Relaxed crystal structures

Hf2TiSi2 (P4/mbm), relaxed in PBEsol:
{"group": "P4/mbm", "cell": {"a": 6.762, "c": 3.672}, "sites": [["Hf", "4g", 0.174, 0.674, 0], ["Ti", "2b", 0, 0, 0.5], ["Si", "4h", 0.3737, 0.8737, 0.5]]}

Hf3Ti7Ga3Sb3 (P-62m), relaxed in r2SCAN:
{"group": "P-62m", "cell": {"a": 7.963, "c": 5.351}, "sites": [["Hf", "3f", 0.2346, 0, 0], ["Ti", "3g", 0.7429, 0, 0.5], ["Ti", "4h", "1/3", "2/3", 0.2604], ["Ga", "3g", 0.385, 0, 0.5], ["Sb", "3f", 0.595, 0, 0]]}

HfZr4TiSi4 (P4/m), relaxed in r2SCAN:
{"group": "P4/m", "cell": {"a": 6.969, "c": 3.736}, "sites": [["Hf", "1a", 0, 0, 0], ["Zr", "4k", 0.1757, 0.3285, 0.5], ["Ti", "1c", 0.5, 0.5, 0], ["Si", "4j", 0.1251, 0.6231, 0]]}
